Relaxed crystal structures

TeO2 (P41212), relaxed in r2SCAN+D4:
{"group": "P4_12_12", "cell": {"a": 4.806, "c": 7.646}, "sites": [["Te", "4a", 0.026, 0.026, 0], ["O", "8b", 0.138, 0.2597, 0.1853]]}

TeO2 (Fm-3m), relaxed in r2SCAN+D4:
{"group": "Fm-3m", "cell": {"a": 5.321}, "sites": [["Te", "4a", 0, 0, 0], ["O", "8c", 0.25, 0.25, 0.25]]}

TeO2 (P-421m), relaxed in r2SCAN+D4:
{"group": "P-42_1m", "cell": {"a": 4.838, "c": 4.378}, "sites": [["Te", "2c", 0, 0.5, 0.1481], ["O", "4e", 0.1964, 0.6964, 0.8462]]}

TeO2 (P212121), relaxed in r2SCAN+D4:
{"group": "P2_12_12_1", "cell": {"a": 4.841, "b": 8.696, "c": 4.378}, "sites": [["Te", "4a", 0.9727, 0.1017, 0.1246], ["O", "4a", 0.7603, 0.2777, 0.1766], ["O", "4a", 0.8581, 0.0395, 0.7258]]}

TeO2 (I-42d), relaxed in r2SCAN+D4:
{"group": "I-42d", "cell": {"a": 6.835, "c": 7.39}, "sites": [["Te", "8d", 0.2532, 0.25, 0.125], ["O", "16e", 0.44, 0.2799, 0.3128]]}

TeO2 (Pnna), relaxed in r2SCAN+D4:
{"group": "Pnna", "cell": {"a": 6.919, "b": 7.476, "c": 6.729}, "sites": [["Te", "4c", 0.25, 0, 0.2486], ["Te", "4d", 0.7719, 0.25, 0.25], ["O", "8e", 0.7983, 0.1844, 0.9395], ["O", "8e", 0.948, 0.438, 0.2085]]}

TeO2 (Pnma), relaxed in r2SCAN+D4:
{"group": "Pnma", "cell": {"a": 5.372, "b": 3.91, "c": 8.205}, "sites": [["Te", "4c", 0.2402, 0.25, 0.0684], ["O", "4c", 0.8837, 0.25, -0.0138], ["O", "4c", 0.4168, 0.25, 0.8764]]}
